Relaxed structures from a DFT study of an ordered monolayer of the thiol C12H23F3S (R-SH → RS* + H*, R = 12,12,12-trifluorododecyl, H* on a surface anion) on bare monoclinic HfO2(-111)

They can include metastable forms, forms that only their symmetry keeps from distorting, and reference structures, such as a clean host or a free molecule. Many lattices were held, and may come from another functional. Learned potentials proposed many of the starting structures, and made any amorphous part.

A slab (24 C, 6 F, 46 H, 12 Hf, 24 O and 2 S atoms), relaxed in rev-vdW-DF2 with the first 12 atoms held:
114
Lattice="6.2653 3.6776 0 -5.6051 3.6776 0 0 0 48" pbc="T T F"
O -3.946 3.174 1
O 4.985 4.093 1.448
O -1.22 4.177 1.553
Hf -2.428 2.306 1.904
O 2.559 4.306 1.949
O 1.771 1.988 2.135
Hf 3.791 2.556 2.16
Hf 0.645 3.773 2.445
Hf -5.026 3.994 2.425
O 0.221 5.776 2.943
O -0.571 2.208 3.154
O -3.358 3.061 3.492
O 3.724 2.884 4.131
O 1.028 3.841 4.503
O 0.234 0.274 4.734
Hf -0.112 5.702 5.036
Hf -0.284 2.249 5.302
O -1.381 4.103 5.257
O -2.228 1.677 5.543
Hf -3.341 3.496 5.489
Hf 2.763 3.787 5.743
O 1.785 1.814 6.067
O 1.623 5.606 6.266
O 4.522 2.941 6.601
O -0.263 2.616 7.348
O -3.024 3.544 7.665
O 2.418 3.668 7.836
Hf 1.465 1.701 8.216
Hf 2.03 5.625 8.481
Hf 4.499 3.214 8.563
O 0.032 5.073 8.64
O -5.349 3.767 8.655
Hf -1.267 3.504 8.914
O -2.208 1.534 9.111
O -2.357 5.385 9.281
O 0.452 2.6 9.866
H 0.955 3.26 10.418
S 1.898 5.236 11.036
H -0.45 5.824 11.123
H 0.614 7.263 11.091
C 0.476 6.263 11.54
H -2.703 2.656 11.69
H 1.697 1.084 11.823
H 3.024 2.243 11.848
S -1.743 3.673 11.807
C -2.944 4.987 12.305
H -0.728 1.142 12.953
H 4.095 3.815 12.98
C 0.363 6.393 13.05
C 5.105 3.914 13.421
H -0.033 5.457 13.483
H 1.373 6.525 13.479
H 0.644 2.564 13.801
H 2.075 3.584 13.786
C -3.083 5.137 13.825
C 1.656 2.664 14.235
H -3.507 4.211 14.253
H -2.078 5.242 14.272
H -1.578 2.583 14.814
H 3.197 5.321 14.839
C 4.997 4.128 14.923
C -2.057 1.704 15.284
H -0.251 0.519 15.354
H 4.533 3.243 15.397
H 1.222 4.984 15.746
C 1.547 2.841 15.758
H -0.264 4.036 15.762
H 1.082 1.942 16.203
H 2.564 2.895 16.194
C 0.757 4.083 16.188
C -2.162 1.905 16.789
H -3.947 3.134 16.781
H -2.44 4.054 16.776
H -1.143 1.941 17.221
C -2.926 3.159 17.208
H 3.623 4.695 17.243
C 0.658 4.267 17.709
H -1.131 5.488 17.694
H 0.368 6.412 17.652
H 1.678 4.304 18.14
C -0.109 5.529 18.118
H 0.177 3.379 18.161
C -2.998 3.281 18.727
H 0.831 0.835 18.883
H 2.341 1.747 18.869
H -3.474 2.367 19.129
H -1.966 3.281 19.13
C -3.736 4.505 19.264
H 5.092 4.214 19.46
H 3.606 3.281 19.563
C -0.205 5.756 19.63
C 4.63 3.354 19.982
H -0.689 4.886 20.114
H 0.811 5.809 20.064
C -3.732 4.53 20.794
H 1.698 3.006 20.992
H -2.264 2.044 21.091
H 0.149 2.163 21.131
H -4.235 3.631 21.185
H -2.69 4.475 21.156
C 1.219 2.097 21.389
H 2.624 4.67 21.413
C 4.545 3.656 21.48
C 3.661 4.883 21.718
H 5.55 3.821 21.895
H 4.141 2.791 22.025
C 1.317 2.16 22.903
C 3.592 5.422 23.139
F -1.766 2.754 23.332
F 2.589 1.93 23.351
F 0.947 3.391 23.363
F 2.359 5.968 23.392
F 0.527 1.233 23.513
F 3.822 4.483 24.089

A slab (24 C, 6 F, 46 H, 12 Hf, 24 O and 2 S atoms), relaxed in rev-vdW-DF2 with the first 12 atoms held:
114
Lattice="6.2653 3.6776 0 -5.6051 3.6776 0 0 0 48" pbc="T T F"
O -3.946 3.174 1
O 4.985 4.093 1.448
O -1.22 4.177 1.553
Hf -2.428 2.306 1.904
O 2.559 4.306 1.949
O 1.771 1.988 2.135
Hf 3.791 2.556 2.16
Hf 0.645 3.773 2.445
Hf -5.026 3.994 2.425
O 0.221 5.776 2.943
O -0.571 2.208 3.154
O -3.358 3.061 3.492
O 3.725 2.875 4.134
O 1.027 3.846 4.508
O 0.234 0.267 4.733
Hf -0.121 5.705 5.051
Hf -0.285 2.243 5.296
O -1.38 4.101 5.266
O -2.233 1.675 5.515
Hf -3.338 3.494 5.481
Hf 2.772 3.782 5.749
O 1.787 1.814 6.057
O 1.634 5.606 6.281
O 4.51 2.95 6.617
O -0.297 2.558 7.338
O -3.029 3.522 7.649
O 2.406 3.66 7.84
Hf 1.463 1.697 8.19
Hf 1.977 5.635 8.442
O -5.376 3.782 8.541
O 0.02 5.026 8.477
Hf 4.49 3.206 8.612
Hf -1.283 3.489 8.884
O 3.935 5.202 9.185
O -2.352 5.348 9.259
O 0.453 2.585 9.831
H 0.834 3.254 10.456
S 0.657 5.573 10.997
H -3.021 2.547 11.45
S -1.921 3.339 11.605
H 1.804 1.161 11.697
H 3.368 1.997 11.656
C -2.793 4.857 12.139
H -0.173 0.85 12.605
H 4.633 3.554 12.706
C 0.848 6.069 12.764
H 1.911 6.193 13.036
C 5.657 3.65 13.115
H 0.475 5.215 13.355
H 1.003 2.59 13.635
H 2.511 3.501 13.57
C -2.825 5.029 13.651
C 2.03 2.626 14.047
H -1.79 5.066 14.04
H -3.299 4.154 14.128
H -1.02 2.352 14.546
C 5.576 3.889 14.628
H 3.767 5.078 14.596
H 0.333 0.279 15.05
C -1.477 1.464 15.02
H 5.118 3.004 15.11
H 1.676 4.971 15.537
C 1.97 2.826 15.561
H 0.179 4.039 15.57
H 1.506 1.937 16.029
H 3 2.871 15.966
C 1.204 4.078 15.987
C -1.568 1.676 16.533
H -3.363 2.887 16.502
H -1.867 3.821 16.469
C -2.343 2.935 16.931
H -0.546 1.728 16.957
H 4.228 4.469 17.004
C 1.127 4.25 17.503
H -0.661 5.471 17.535
H 0.839 6.398 17.51
H 0.653 3.355 17.949
H 2.153 4.281 17.919
C 0.366 5.499 17.949
C -2.441 3.145 18.443
H -4.231 4.366 18.403
H -2.729 5.291 18.383
C -3.213 4.406 18.839
H -2.92 2.261 18.907
H -1.423 3.192 18.874
H -0.631 0.43 19.543
C 0.304 5.636 19.469
H 4.129 3.19 19.559
H -0.169 4.734 19.899
H 1.332 5.649 19.876
C 5.162 3.198 19.96
H 0.517 2.169 20.336
H 2.031 3.076 20.349
C -3.311 4.599 20.352
C 1.534 2.183 20.77
H -3.796 3.714 20.805
H -2.294 4.629 20.783
C 5.119 3.291 21.488
H -1.396 1.773 21.598
H 3.352 4.554 21.586
H -0.966 6.067 21.901
H 0.541 6.963 21.888
C 4.382 4.538 21.966
C 1.455 2.289 22.294
F -0.544 3.629 22.328
F 1.366 4.685 22.424
H 0.937 1.419 22.719
H 2.46 2.296 22.737
C 0.748 3.516 22.812
C 4.295 4.664 23.471
F -2.618 2.127 23.844
F -0.738 1.012 24.072
F 3.63 3.616 24.054
F 0.663 3.546 24.16

A slab (24 C, 6 F, 46 H, 12 Hf, 24 O and 2 S atoms), relaxed in rev-vdW-DF2 with the first 12 atoms held:
114
Lattice="6.2653 3.6776 0 -5.6051 3.6776 0 0 0 48" pbc="T T F"
O -3.946 3.174 1
O 4.985 4.093 1.448
O -1.22 4.177 1.553
Hf -2.428 2.306 1.904
O 2.559 4.306 1.949
O 1.771 1.988 2.135
Hf 3.791 2.556 2.16
Hf 0.645 3.773 2.445
Hf -5.026 3.994 2.425
O 0.221 5.776 2.943
O -0.571 2.208 3.154
O -3.358 3.061 3.492
O 3.725 2.888 4.131
O 1.029 3.839 4.503
O 0.234 0.275 4.735
Hf -0.112 5.701 5.035
Hf -0.284 2.25 5.301
O -1.381 4.102 5.254
O -2.225 1.677 5.549
Hf -3.342 3.495 5.488
Hf 2.763 3.787 5.745
O 1.786 1.815 6.07
O 1.624 5.605 6.262
O 4.517 2.932 6.602
O -0.254 2.629 7.348
O -3.018 3.548 7.663
O 2.42 3.669 7.842
Hf 1.473 1.703 8.215
Hf 2.034 5.635 8.486
Hf 4.501 3.211 8.563
O -5.353 3.78 8.63
O 0.037 5.075 8.655
Hf -1.265 3.497 8.91
O -2.193 1.529 9.095
O -2.354 5.374 9.293
O 0.476 2.625 9.882
H 1.003 3.313 10.369
S 1.958 5.412 11.031
H -0.043 0.051 11.095
H -0.424 5.957 11.093
C 0.501 6.393 11.521
H 3.043 2.163 11.828
S -1.772 3.548 11.804
H -3.865 4.654 11.887
H -0.606 4.172 12.126
C -2.892 4.918 12.33
H -0.851 1.198 12.984
H 4.052 3.78 13.036
C 0.393 6.49 13.034
H 1.4 6.675 13.449
C 5.065 3.936 13.45
H 0.074 5.523 13.469
H 0.673 2.414 13.841
H 2.044 3.52 13.779
C -2.999 5.096 13.849
C 1.685 2.586 14.253
H -3.366 4.16 14.306
H -1.992 5.265 14.272
H -1.666 2.555 14.878
H 3.148 5.237 14.937
C 4.996 4.119 14.957
H -0.242 0.551 15.357
C -2.096 1.656 15.355
H 4.589 3.208 15.436
H 1.177 4.914 15.75
C 1.588 2.784 15.775
H -0.27 3.907 15.789
H 1.166 1.873 16.24
H 2.607 2.885 16.196
C 0.753 3.999 16.203
C -2.169 1.845 16.861
H -3.974 3.04 16.876
H -2.483 3.986 16.863
H -1.141 1.901 17.27
C -2.95 3.081 17.295
H 3.647 4.623 17.323
C 0.664 4.189 17.724
H -1.145 5.383 17.72
H 0.339 6.33 17.681
H 1.686 4.247 18.146
C -0.123 5.436 18.142
H 0.204 3.293 18.184
C -3.013 3.194 18.814
H 0.804 0.728 18.977
H 2.305 1.656 18.97
H -1.978 3.204 19.211
H 2.791 5.951 19.214
C -3.763 4.407 19.358
H 5.073 4.11 19.52
H 3.588 3.173 19.592
C -0.219 5.651 19.656
C 4.607 3.24 20.022
H -0.696 4.773 20.132
H 0.797 5.707 20.089
C -3.76 4.42 20.888
H 1.652 2.892 21.109
H -2.251 1.925 21.17
H 0.109 2.035 21.226
H -4.255 3.512 21.271
H -2.718 4.372 21.25
H 2.609 4.572 21.432
C 1.178 1.975 21.491
C 4.507 3.517 21.525
C 3.642 4.757 21.769
H 4.079 2.651 22.049
H 5.508 3.658 21.957
C 1.264 2.019 23.006
C 3.546 5.265 23.201
F -1.83 2.606 23.427
F 2.302 5.788 23.449
F 2.536 1.795 23.457
F 0.879 3.237 23.481
F 0.48 1.073 23.596
F 3.778 4.312 24.136

A slab (12 C, 3 F, 23 H, 12 Hf, 24 O and 1 S atoms), relaxed in rev-vdW-DF2 with the first 12 atoms held:
75
Lattice="6.2653 3.6776 0 -5.6051 3.6776 0 0 0 48" pbc="T T F"
O -3.946 3.174 1
O 4.985 4.093 1.448
O -1.22 4.177 1.553
Hf -2.428 2.306 1.904
O 2.559 4.306 1.949
O 1.771 1.988 2.135
Hf 3.791 2.556 2.16
Hf 0.645 3.773 2.445
Hf -5.026 3.994 2.425
O 0.221 5.776 2.943
O -0.571 2.208 3.154
O -3.358 3.061 3.492
O 3.731 2.901 4.131
O 1.038 3.853 4.504
O 0.228 0.275 4.741
Hf -0.108 5.7 5.029
O -1.389 4.1 5.198
Hf -0.29 2.263 5.309
Hf -3.343 3.508 5.485
O -2.219 1.672 5.575
Hf 2.763 3.785 5.757
O 1.769 1.828 6.06
O 1.627 5.612 6.283
O 4.489 2.848 6.612
O -0.231 2.749 7.34
O -2.99 3.596 7.616
O 2.407 3.679 7.854
Hf 1.479 1.734 8.204
O -5.36 3.804 8.469
Hf 2.058 5.683 8.467
Hf 4.526 3.202 8.556
O -2.132 1.5 8.919
Hf -1.31 3.508 8.924
O 0.128 5.101 8.919
O -2.343 5.391 9.293
O 0.391 2.571 9.899
H 0.908 3.166 10.477
S -3.309 2.709 10.822
H 0.018 6.907 10.9
H 1.195 1.112 11.463
H 3.282 3.371 11.887
C -4.401 3.763 11.854
C 0.447 6.88 11.922
H 0.482 5.808 12.196
H -1.22 1.334 12.548
C 3.717 3.342 12.907
H 0.918 3.509 12.9
H -3.951 3.786 12.862
C 5.12 3.955 12.867
H 3.788 2.27 13.18
H 2.721 5.129 13.588
C 1.366 3.474 13.916
H 5.551 3.957 13.884
C 2.777 4.061 13.873
H -1.438 3.652 13.976
H 1.417 2.399 14.178
H 0.39 5.272 14.622
H 3.212 4.039 14.892
C 0.447 4.202 14.898
C -0.966 3.622 14.979
H -3.753 3.696 15.189
H -0.913 2.552 15.254
H -1.948 5.422 15.677
H 0.906 4.183 15.907
C -1.846 4.364 15.987
C -3.233 3.743 16.163
F 5.673 3.824 16.296
H -3.13 2.702 16.517
H 1.353 1.893 16.788
H -1.332 4.386 16.968
C -4.079 4.545 17.156
C 0.175 0.266 17.433
F 0.916 6.365 17.972
H -3.564 4.628 18.128
F -0.556 1.026 18.307

A slab (12 C, 3 F, 23 H, 12 Hf, 24 O and 1 S atoms), relaxed in rev-vdW-DF2 with the first 12 atoms held:
75
Lattice="6.2653 3.6776 0 -5.6051 3.6776 0 0 0 48" pbc="T T F"
O -3.946 3.174 1
O 4.985 4.093 1.448
O -1.22 4.177 1.553
Hf -2.428 2.306 1.904
O 2.559 4.306 1.949
O 1.771 1.988 2.135
Hf 3.791 2.556 2.16
Hf 0.645 3.773 2.445
Hf -5.026 3.994 2.425
O 0.221 5.776 2.943
O -0.571 2.208 3.154
O -3.358 3.061 3.492
O 3.731 2.911 4.13
O 1.036 3.845 4.5
O 0.232 0.28 4.738
Hf -0.111 5.701 5.034
O -1.391 4.101 5.196
Hf -0.284 2.262 5.294
Hf -3.345 3.504 5.488
O -2.209 1.676 5.588
Hf 2.763 3.792 5.756
O 1.777 1.83 6.067
O 1.627 5.607 6.26
O 4.482 2.856 6.614
O -0.207 2.781 7.326
O -2.979 3.584 7.625
O 2.434 3.699 7.868
Hf 1.508 1.731 8.21
O 0.236 0.148 8.39
Hf 2.058 5.693 8.498
Hf 4.522 3.232 8.563
Hf -1.259 3.514 8.872
O 0.111 5.134 8.882
O -2.132 1.548 9.028
O -2.328 5.378 9.292
O 0.408 2.571 9.88
H 0.926 3.056 10.552
H -0.194 0.276 10.742
S -3.778 2.619 10.925
H 3.758 3.281 11.531
H -0.104 5.22 11.65
C 0.972 7.102 11.57
H 0.62 0.539 12.271
C 0.017 6.132 12.265
H 1.446 2.858 12.503
C 4.252 3.093 12.507
H 4.378 4.094 12.96
H -2.358 4.903 12.961
H 0.461 5.798 13.22
C 3.324 2.249 13.378
H -0.833 2.531 13.431
C 1.925 2.852 13.504
H 2.005 3.917 13.797
H 1.031 1.032 14.261
H -3.203 2.397 14.442
H -1.839 5.818 14.388
C 1.014 2.116 14.486
C -0.428 2.621 14.46
H -0.439 3.701 14.696
H 4.87 4.492 15.17
C -1.35 1.888 15.435
H 0.711 5.869 15.437
H 1.423 2.217 15.51
C -2.764 2.464 15.459
H -2.711 3.542 15.702
H 2.545 4.361 16.255
C 1.174 6.032 16.426
H -0.922 1.938 16.453
C 2.585 5.444 16.466
H -5.067 3.443 16.599
F -1.044 5.939 17.292
F 0.137 4.086 17.36
C 0.233 5.453 17.449
H 3.003 5.552 17.482
F 0.609 5.738 18.729
